Relaxed structures: Cmcm SnSe(010) on C2/m Ga2O3(100)

2 cells of SnSe(010) on 2 of Ga2O3(100), with [10-1] along [001]; the film is strained by +1.4% and −3.2% in the plane and +0.7% along its normal. The learned potential PET-MAD placed the film on the substrate, for up to three pairs of terminations. DFT then relaxed up to 6 Å on each side of the interface, with the rest of the substrate held and the rest of the film rigid, and the same atoms of each slab alone.

The interface (32 Ga, 48 O, 16 Se and 16 Sn atoms), relaxed in r2SCAN+rVV10:
112
Lattice="0 5.807 0 -6.0793 0 0 0 0 60.48" pbc="T T F"
O -4.562 1.219 7.596
O -1.522 1.219 7.596
O -4.56 4.522 7.614
O -1.52 4.522 7.614
Ga -3.042 5.777 7.873
Ga -0.002 5.777 7.873
Ga -4.56 2.866 8.474
Ga -1.52 2.866 8.474
O -3.04 2.854 9.536
O 0 2.854 9.536
O -3.04 5.8 9.764
O 0 5.8 9.764
Ga -4.559 5.769 10.778
Ga -1.52 5.769 10.778
Ga -3.042 2.958 11.484
Ga -0.002 2.958 11.484
O -4.561 4.153 11.619
O -1.522 4.153 11.619
O -4.561 1.573 11.689
O -1.521 1.573 11.689
O -3.04 2.749 13.508
O 0 2.749 13.508
O -3.04 0.141 13.596
O 0 0.141 13.596
Ga -4.559 1.353 13.676
Ga -1.52 1.353 13.676
Ga -3.04 4.341 14.483
Ga 0 4.341 14.483
O -4.559 4.299 15.522
O -1.52 4.299 15.522
O -4.559 1.485 15.606
O -1.52 1.485 15.606
Ga -3.04 1.442 16.645
Ga 0 1.442 16.645
Ga -4.559 4.431 17.453
Ga -1.52 4.431 17.453
O -3.04 5.643 17.532
O 0 5.643 17.532
O -3.04 3.035 17.621
O 0 3.035 17.621
O -4.559 4.206 19.449
O -1.52 4.206 19.449
O -4.559 1.599 19.537
O -1.52 1.599 19.537
Ga -3.04 2.811 19.617
Ga 0 2.811 19.617
Ga -4.559 5.799 20.425
Ga -1.52 5.799 20.425
O -3.04 2.943 21.547
O 0 2.943 21.547
O -3.04 5.756 21.464
O 0 5.756 21.464
Ga -4.559 2.9 22.586
Ga -1.52 2.9 22.586
Ga -3.04 0.081 23.394
Ga 0 0.081 23.394
O -4.559 1.293 23.474
O -1.52 1.293 23.474
O -4.559 4.492 23.562
O -1.52 4.492 23.562
O -3.037 5.666 25.383
O -0.001 5.666 25.383
O -3.038 3.072 25.455
O -0.001 3.075 25.458
Ga -4.558 4.273 25.564
Ga -1.521 4.275 25.566
Ga -3.038 1.463 26.319
Ga 0.001 1.464 26.314
O -4.56 1.436 27.334
O -1.517 1.435 27.341
O -4.555 4.382 27.501
O -1.524 4.382 27.509
Ga -6.077 4.369 28.543
Ga -3.042 4.37 28.563
Ga -4.559 1.459 29.239
Ga -1.512 1.459 29.244
O -6.067 2.734 29.434
O -3.049 2.73 29.436
O -6.068 0.187 29.454
O -3.048 0.194 29.455
Sn -4.85 4.404 32.037
Sn -1.823 1.508 32.178
Se -4.562 1.497 32.354
Se -1.556 4.392 32.418
Se -1.54 1.486 34.84
Se -4.583 4.395 34.792
Sn -4.827 1.473 35.096
Sn -1.808 4.384 35.117
Sn -3.089 0.125 38.015
Sn -0.05 3.029 38.015
Se -0.048 0.127 38.296
Se -3.088 3.03 38.296
Se -3.088 0.126 40.736
Se -0.048 3.029 40.736
Sn -0.05 0.123 41.018
Sn -3.09 3.027 41.018
Sn -1.569 1.577 43.923
Sn -4.609 4.481 43.923
Se -4.608 1.579 44.203
Se -1.568 4.482 44.203
Se -1.568 1.578 46.643
Se -4.608 4.481 46.643
Sn -4.609 1.575 46.925
Sn -1.57 4.479 46.925
Sn -0.302 2.876 49.842
Sn -3.342 5.78 49.842
Se -0.05 0.01 50.143
Se -3.09 2.914 50.143
Se -3.071 0.007 52.55
Se -0.032 2.911 52.55
Sn -3.307 2.883 52.855
Sn -0.268 5.787 52.855

The strained slab of Cmcm SnSe(010) alone (16 Se and 16 Sn atoms), relaxed in r2SCAN+rVV10:
32
Lattice="0 5.807 0 -6.0793 0 0 0 0 34.56" pbc="T T F"
Sn -1.894 1.684 6.885
Sn -4.936 4.572 6.887
Se -4.693 1.713 7.201
Se -1.657 4.604 7.2
Se -1.667 1.691 9.599
Se -4.707 4.605 9.6
Sn -4.961 1.632 9.91
Sn -1.921 4.549 9.909
Sn -3.256 0.477 12.835
Sn -0.216 3.38 12.835
Se -0.215 0.478 13.116
Se -3.254 3.382 13.116
Se -3.255 0.477 15.556
Se -0.215 3.381 15.556
Sn -0.217 0.475 15.838
Sn -3.256 3.378 15.838
Sn -1.736 1.928 18.742
Sn -4.776 4.832 18.742
Se -4.774 1.93 19.023
Se -1.735 4.833 19.023
Se -1.735 1.929 21.463
Se -4.774 4.832 21.463
Sn -4.776 1.926 21.745
Sn -1.736 4.83 21.745
Sn -3.508 0.324 24.662
Sn -0.469 3.227 24.662
Se -0.217 0.361 24.963
Se -3.256 3.265 24.963
Se -3.238 0.358 27.37
Se -0.199 3.262 27.37
Sn -0.434 0.331 27.675
Sn -3.474 3.235 27.675
